Relaxed structures: Fm-3m NaCl(100) on F-43m DyNiSb(100)

5 cells of NaCl(100) on 4 of DyNiSb(100), with [031] along [01-1]; the film is strained by +1.4% and +1.4% in the plane and −0.3% along its normal. The learned potential PET-MAD placed the film on the substrate, for up to three pairs of terminations. DFT then relaxed up to 6 Å on each side of the interface, with the rest of the substrate held and the rest of the film rigid, and the same atoms of each slab alone.

The interface (35 Cl, 28 Dy, 35 Na, 28 Ni and 28 Sb atoms), relaxed in r2SCAN+rVV10:
154
Lattice="0 8.9006 0 -8.9006 0 0 0 0 53.76" pbc="T T F"
Ni -6.674 0.003 6.809
Ni -2.224 4.453 6.809
Dy -4.367 0.003 7.999
Dy -0.086 0.004 7.999
Sb -6.678 2.218 7.956
Sb -2.228 2.236 7.958
Dy -8.818 4.453 7.999
Dy -4.537 4.454 7.999
Sb -6.679 6.686 7.958
Sb -2.227 6.668 7.956
Ni -4.45 2.228 9.574
Ni 0 2.228 9.574
Ni -4.451 6.678 9.574
Ni 0 6.678 9.574
Sb -4.445 0 11.139
Sb -0.01 0.001 11.139
Dy -6.676 2.219 11.138
Dy -2.227 2.232 11.138
Sb -8.895 4.45 11.139
Sb -4.461 4.451 11.139
Dy -6.677 6.683 11.138
Dy -2.225 6.669 11.138
Ni -6.675 0 12.711
Ni -2.225 0 12.711
Ni -6.675 4.45 12.711
Ni -2.225 4.45 12.711
Dy -4.45 0 14.284
Dy 0 0 14.284
Sb -6.675 2.225 14.284
Sb -2.225 2.225 14.284
Dy -4.45 4.45 14.284
Dy 0 4.45 14.284
Sb -6.675 6.675 14.284
Sb -2.225 6.675 14.284
Ni -4.45 2.225 15.858
Ni 0 2.225 15.858
Ni -4.45 6.675 15.858
Ni 0 6.675 15.858
Sb -4.45 0 17.431
Sb 0 0 17.431
Dy -6.675 2.225 17.431
Dy -2.225 2.225 17.431
Sb -4.45 4.45 17.431
Sb 0 4.45 17.431
Dy -6.675 6.675 17.431
Dy -2.225 6.675 17.431
Ni -6.675 0 19.004
Ni -2.225 0 19.004
Ni -6.675 4.45 19.004
Ni -2.225 4.45 19.004
Dy -4.45 0 20.578
Dy 0 0 20.578
Sb -6.675 2.225 20.578
Sb -2.225 2.225 20.578
Dy -4.45 4.45 20.578
Dy 0 4.45 20.578
Sb -6.675 6.675 20.578
Sb -2.225 6.675 20.578
Ni -4.45 2.225 22.151
Ni 0 2.225 22.151
Ni -4.45 6.675 22.151
Ni 0 6.675 22.151
Sb -4.45 0.009 23.689
Dy -6.682 2.237 23.702
Dy -2.215 2.239 23.735
Dy -6.671 6.662 23.701
Dy -2.237 6.66 23.735
Sb -0.004 8.891 23.689
Sb -4.452 4.443 23.766
Sb -0.002 4.457 23.766
Ni -6.678 0 25.201
Ni -2.229 8.899 25.246
Ni -6.679 4.449 25.291
Ni -2.228 4.45 25.346
Dy -4.448 0.05 26.769
Sb -6.646 2.231 26.823
Sb -6.715 6.669 26.819
Dy -0.01 8.848 26.768
Sb -2.162 2.204 26.929
Sb -2.298 6.693 26.932
Dy -4.427 4.365 26.97
Dy -0.033 4.532 26.97
Ni -8.771 2.114 28.166
Ni -4.594 6.774 28.166
Cl -4.128 3.701 30.1
Cl -0.362 5.126 30.083
Na -6.697 4.402 30.182
Na -4.958 0.99 30.287
Cl -7.837 1.658 30.282
Na -1.629 2.575 30.304
Na -2.869 6.25 30.314
Cl -5.557 7.158 30.288
Na -8.45 7.831 30.272
Cl -2.256 8.868 30.426
Cl -4.965 0.912 33.035
Na -4.065 3.562 33.034
Cl -6.706 4.411 32.989
Na -0.443 5.264 33.035
Na -5.749 7.092 33.05
Cl -8.448 7.912 33.029
Na -7.663 1.731 33.05
Cl -1.418 2.662 33.06
Cl -3.088 6.166 33.064
Na -2.256 8.864 33.085
Na -4.926 0.852 35.818
Cl -7.597 1.742 35.818
Na -1.366 2.632 35.818
Cl -4.036 3.522 35.818
Na -6.707 4.413 35.818
Cl -0.476 5.303 35.818
Na -3.146 6.193 35.818
Cl -5.817 7.083 35.818
Na -8.487 7.973 35.818
Cl -2.256 8.863 35.818
Cl -4.926 0.852 38.585
Na -7.597 1.742 38.585
Cl -1.366 2.632 38.585
Na -4.036 3.522 38.585
Cl -6.707 4.413 38.585
Na -0.476 5.303 38.585
Cl -3.146 6.193 38.585
Na -5.817 7.083 38.585
Cl -8.487 7.973 38.585
Na -2.256 8.863 38.585
Na -4.926 0.852 41.352
Cl -7.597 1.742 41.352
Na -1.366 2.632 41.352
Cl -4.036 3.522 41.352
Na -6.707 4.413 41.352
Cl -0.476 5.303 41.352
Na -3.146 6.193 41.352
Cl -5.817 7.083 41.352
Na -8.487 7.973 41.352
Cl -2.256 8.863 41.352
Cl -4.925 0.851 44.107
Na -7.583 1.748 44.137
Cl -1.365 2.631 44.107
Na -4.023 3.528 44.137
Cl -6.705 4.411 44.107
Na -0.463 5.308 44.137
Cl -3.145 6.191 44.107
Na -5.803 7.088 44.137
Cl -8.485 7.972 44.107
Na -2.243 8.868 44.137
Na -4.921 0.852 46.833
Na -1.361 2.632 46.833
Na -6.701 4.412 46.833
Na -3.141 6.192 46.833
Na -8.481 7.972 46.833
Cl -7.593 1.74 46.936
Cl -4.033 3.52 46.936
Cl -0.472 5.3 46.936
Cl -5.813 7.08 46.936
Cl -2.252 8.861 46.936

The strained slab of Fm-3m NaCl(100) alone (35 Cl and 35 Na atoms), relaxed in r2SCAN+rVV10:
70
Lattice="0 8.9006 0 -8.9006 0 0 0 0 30.24" pbc="T T F"
Cl -7.613 1.737 6.768
Cl -4.053 3.517 6.768
Cl -0.492 5.297 6.768
Cl -5.833 7.077 6.768
Cl -2.272 8.857 6.768
Na -4.941 0.847 6.871
Na -1.381 2.627 6.871
Na -6.721 4.407 6.871
Na -3.161 6.188 6.871
Na -8.502 7.968 6.871
Cl -4.945 0.847 9.599
Na -7.613 1.738 9.571
Cl -1.385 2.627 9.599
Na -4.053 3.518 9.571
Cl -6.725 4.408 9.599
Na -0.493 5.298 9.571
Cl -3.165 6.188 9.599
Na -5.833 7.078 9.571
Cl -8.505 7.968 9.599
Na -2.273 8.858 9.571
Na -4.945 0.849 12.354
Cl -7.615 1.739 12.354
Na -1.385 2.629 12.354
Cl -4.055 3.519 12.354
Na -6.725 4.409 12.354
Cl -0.495 5.299 12.354
Na -3.165 6.189 12.354
Cl -5.835 7.08 12.354
Na -8.505 7.97 12.354
Cl -2.275 8.86 12.354
Cl -4.945 0.849 15.121
Na -7.615 1.739 15.121
Cl -1.385 2.629 15.121
Na -4.055 3.519 15.121
Cl -6.725 4.409 15.121
Na -0.495 5.299 15.121
Cl -3.165 6.189 15.121
Na -5.835 7.08 15.121
Cl -8.505 7.97 15.121
Na -2.275 8.86 15.121
Na -4.945 0.849 17.887
Cl -7.615 1.739 17.887
Na -1.385 2.629 17.887
Cl -4.055 3.519 17.887
Na -6.725 4.409 17.887
Cl -0.495 5.299 17.887
Na -3.165 6.189 17.887
Cl -5.835 7.08 17.887
Na -8.505 7.97 17.887
Cl -2.275 8.86 17.887
Cl -4.944 0.848 20.643
Cl -1.384 2.628 20.643
Cl -6.724 4.408 20.643
Cl -3.164 6.188 20.643
Cl -8.504 7.968 20.643
Na -7.602 1.745 20.672
Na -4.042 3.525 20.672
Na -0.482 5.305 20.672
Na -5.822 7.085 20.672
Na -2.262 8.865 20.672
Na -4.94 0.849 23.369
Na -1.379 2.629 23.369
Na -6.72 4.409 23.369
Na -3.16 6.189 23.369
Na -8.5 7.969 23.369
Cl -7.612 1.737 23.472
Cl -4.051 3.517 23.472
Cl -0.491 5.297 23.472
Cl -5.832 7.077 23.472
Cl -2.271 8.857 23.472
